Relaxed structures: R-3m LiCoO2(10-14) on P-4m2 AlInP2(001) [zincblende (100)]

2 cells of LiCoO2(10-14) on 2 of AlInP2(001), with [20-2-1] along [110]; the film is strained by +0.9% and +0.3% in the plane and −0.2% along its normal. The learned potential PET-MAD placed the film on the substrate, for up to three pairs of terminations. DFT then relaxed up to 6 Å on each side of the interface, with the rest of the substrate held and the rest of the film rigid, and the same atoms of each slab alone.

The interface (8 Al, 18 Co, 8 In, 18 Li, 36 O and 16 P atoms), relaxed in r2SCAN+rVV10:
104
Lattice="3.9996 3.9996 0 -3.9996 3.9996 0 0 0 51.84" pbc="T T F"
In -0.004 0.006 6.577
P -0.002 2.36 6.879
P -0.002 5.654 6.879
Al 1.999 2.001 8.239
Al 1.997 5.999 8.237
P -2.015 4.001 9.557
P 2.019 3.999 9.559
In 0 0 11.102
In 0 4 11.102
P 0 2 12.652
P 0 5.999 12.652
Al -2 2 13.946
Al 2 2 13.946
P -2 4 15.241
P 2 4 15.241
In 0 0 16.79
In 0 4 16.79
P 0 2 18.34
P 0 5.999 18.34
Al -2 2 19.634
Al 2 2 19.634
P -2 4 20.928
P 2 4 20.928
In -0.006 0.005 22.5
In 0.008 4.005 22.455
P 0.015 2.04 24.023
P 0.003 5.971 24.024
Al -1.989 1.995 25.323
Al 2.011 2.018 25.348
P 2.437 4.026 26.589
P -2.295 3.989 26.748
In 0.097 3.995 27.12
Co -2.197 3.959 29.239
O 1.702 1.861 29.295
O -0.24 3.867 29.254
Co -0.15 1.932 29.389
Li 1.918 3.913 29.357
Li -0.241 5.999 29.448
O 1.909 6.033 29.416
O 3.922 4.043 29.467
O -0.244 1.906 31.23
O -2.211 3.903 31.21
Li 1.866 1.972 31.309
Li -0.139 4.004 31.301
Co 3.876 3.998 31.342
Co 1.863 5.996 31.314
O 1.957 4.078 31.415
O -0.045 6.088 31.416
O 1.797 5.925 33.244
O 3.798 3.925 33.258
Li -2.117 4.001 33.311
Co 1.881 4.009 33.316
Co -0.118 6.008 33.318
Li -0.127 2.005 33.351
O 1.965 2.093 33.387
O -0.034 4.092 33.386
O 1.807 3.937 35.224
O -0.192 5.937 35.224
Co 1.893 2.019 35.296
Co -0.107 4.019 35.296
Li 3.894 4.02 35.296
Li 1.894 6.019 35.296
O -0.02 2.102 35.37
O -2.02 4.102 35.37
O 1.82 1.95 37.207
O -0.18 3.949 37.207
Co -0.094 2.032 37.28
Co -2.094 4.032 37.28
Li 1.906 4.032 37.279
Li -0.093 6.032 37.279
O -0.008 0.114 37.353
O -2.007 2.114 37.353
O -0.168 1.962 39.191
O -2.168 3.962 39.191
Li 1.919 2.044 39.263
Li -0.081 4.044 39.263
Co 3.918 4.044 39.264
O 2.004 4.126 39.337
Co 1.918 6.044 39.264
O 0.005 6.126 39.337
Li -0.069 2.057 41.247
O 3.844 3.974 41.175
Li -2.069 4.056 41.247
Co 1.93 4.056 41.248
O 1.844 5.974 41.175
Co -0.07 6.056 41.248
O 2.017 2.139 41.321
O 0.017 4.139 41.321
Co 1.952 2.078 43.244
O 1.859 3.984 43.155
Co -0.047 4.077 43.244
O -0.14 5.984 43.155
O 0.05 2.175 43.344
Li 3.917 4.042 43.271
O -1.95 4.174 43.344
Li 1.917 6.042 43.271
O 1.878 2.002 45.16
Co -0.056 2.071 45.168
O -0.122 4.002 45.16
Co -2.056 4.071 45.168
O 0.07 0.196 45.268
O -1.93 2.196 45.268
Li 2.009 4.129 45.269
Li 0.009 6.128 45.269

The strained slab of R-3m LiCoO2(10-14) alone (18 Co, 18 Li and 36 O atoms), relaxed in r2SCAN+rVV10:
72
Lattice="3.9996 3.9996 0 -3.9996 3.9996 0 0 0 30.24" pbc="T T F"
O 1.768 1.882 7.139
O -0.232 3.882 7.139
Co -0.101 2.013 7.241
Li 1.83 3.944 7.161
Co -2.101 4.013 7.241
Li -0.17 5.944 7.161
O -0.033 0.081 7.258
O -2.033 2.08 7.258
O -0.209 1.905 9.073
Li 1.913 2.028 9.134
O -2.209 3.904 9.073
Li -0.087 4.027 9.134
Co 3.887 4.001 9.162
O 1.977 4.091 9.249
Co 1.887 6 9.162
O -0.023 6.091 9.249
O 3.819 3.933 11.082
O 1.819 5.933 11.082
Li -0.099 2.015 11.173
O 1.988 2.102 11.225
Li -2.099 4.015 11.173
Co 1.903 4.018 11.152
O -0.012 4.102 11.225
Co -0.096 6.017 11.152
Co 1.917 2.031 13.135
O 1.831 3.948 13.062
Co -0.083 4.03 13.135
Li 3.918 4.031 13.134
O -0.169 5.948 13.062
Li 1.918 6.03 13.134
O 0.004 2.113 13.208
O -1.996 4.113 13.208
O 1.844 1.961 15.046
O -0.156 3.96 15.046
Co -0.071 2.043 15.118
Co -2.07 4.043 15.118
Li 1.93 4.043 15.118
Li -0.07 6.043 15.118
O 0.016 0.126 15.192
O -1.984 2.125 15.192
O -0.144 1.973 17.029
O -2.144 3.973 17.029
Li 1.943 2.056 17.102
Li -0.057 4.055 17.102
Co 3.941 4.055 17.102
Co 1.942 6.055 17.102
O 2.028 4.138 17.175
O 0.028 6.137 17.175
O 3.868 3.985 19.013
O 1.868 5.985 19.013
Li -0.045 2.068 19.085
Li -2.045 4.068 19.085
Co 1.954 4.067 19.086
Co -0.046 6.067 19.086
O 2.041 2.15 19.159
O 0.041 4.15 19.159
O 1.883 3.995 20.993
O -0.117 5.995 20.993
Co 1.976 2.089 21.083
Co -0.024 4.089 21.083
Li 3.941 4.054 21.109
Li 1.941 6.053 21.109
O 0.073 2.186 21.183
O -1.926 4.186 21.183
O 1.901 2.014 22.998
Co -0.032 2.083 23.006
O -0.098 4.013 22.998
Co -2.032 4.082 23.006
O 0.094 0.207 23.106
O -1.906 2.207 23.106
Li 2.032 4.14 23.107
Li 0.033 6.14 23.107
